Relaxed crystal structures

Er4Al (I4/mmm), relaxed in r2SCAN:
{"group": "I4/mmm", "cell": {"a": 3.499, "c": 22.579}, "sites": [["Er", "4e", 0, 0, 0.1958], ["Er", "4e", 0, 0, 0.4174], ["Al", "2a", 0, 0, 0]]}

Al2Ti2TaNbO12 (Pma2), relaxed in r2SCAN:
{"group": "Pma2", "cell": {"a": 6.456, "b": 6.503, "c": 8.868}, "sites": [["Al", "2c", 0.25, 0.2431, 0], ["Al", "2c", 0.25, 0.7527, 0.4992], ["Ti", "2c", 0.25, 0.2264, 0.6689], ["Ti", "2c", 0.25, 0.7751, 0.1687], ["Ta", "2c", 0.25, 0.2654, 0.3341], ["Nb", "2c", 0.25, 0.7196, 0.8347], ["O", "2c", 0.25, 0.5466, 0.0058], ["O", "2c", 0.25, 0.5569, 0.6584], ["O", "2c", 0.25, 0.562, 0.3374], ["O", "2c", 0.25, 0.9436, 0.6626], ["O", "2c", 0.25, 0.9448, 0.3383], ["O", "2c", 0.25, 0.9478, 0.9978], ["O", "4d", 0.0493, 0.2484, 0.501], ["O", "4d", 0.055, 0.2458, 0.162], ["O", "4d", 0.0588, 0.2536, 0.8374]]}

AlSnNbO6 (P42nm), relaxed in r2SCAN:
{"group": "P4_2nm", "cell": {"a": 4.636, "c": 9.099}, "sites": [["Al", "2a", 0, 0, 0], ["Sn", "2a", 0, 0, 0.3316], ["Nb", "2a", 0, 0, 0.6652], ["O", "4c", 0.2939, 0.2939, 0.0062], ["O", "4c", 0.313, 0.313, 0.3381], ["O", "4c", 0.3047, 0.3047, 0.6562]]}

Al4Ti3SnTa2Nb2O24 (Pm), relaxed in r2SCAN:
{"group": "Pm", "cell": {"a": 8.926, "b": 6.488, "c": 6.511, "beta": 90.05}, "sites": [["Al", "1a", 0, 0, 0.2431], ["Al", "1b", -0.0018, 0.5, 0.7558], ["Al", "1a", 0.4998, 0, 0.7523], ["Al", "1b", 0.5016, 0.5, 0.2478], ["Ti", "1a", 0.6716, 0, 0.2257], ["Ti", "1b", 0.6687, 0.5, 0.7638], ["Ti", "1a", 0.169, 0, 0.7757], ["Sn", "1b", 0.1674, 0.5, 0.2431], ["Ta", "1a", 0.3392, 0, 0.2663], ["Ta", "1b", 0.3353, 0.5, 0.7465], ["Nb", "1a", 0.8347, 0, 0.719], ["Nb", "1b", 0.8296, 0.5, 0.2662], ["O", "1a", 0.0048, 0, 0.5475], ["O", "1b", 0.9955, 0.5, 0.4595], ["O", "1a", 0.659, 0, 0.5571], ["O", "1b", 0.6594, 0.5, 0.4421], ["O", "1a", 0.3384, 0, 0.5623], ["O", "1b", 0.3448, 0.5, 0.4431], ["O", "1a", 0.6621, 0, 0.9444], ["O", "1b", 0.6627, 0.5, 0.0552], ["O", "1a", 0.3386, 0, 0.9439], ["O", "1b", 0.3472, 0.5, 0.0523], ["O", "1a", 0.9985, 0, 0.9468], ["O", "1b", 0.9887, 0.5, 0.0442], ["O", "2c", 0.5017, 0.2004, 0.2488], ["O", "2c", 0.5026, 0.2994, 0.7503], ["O", "2c", 0.1621, 0.1879, 0.2473], ["O", "2c", 0.1629, 0.3058, 0.7534], ["O", "2c", 0.8373, 0.1903, 0.2528], ["O", "2c", 0.8346, 0.3076, 0.7464]]}
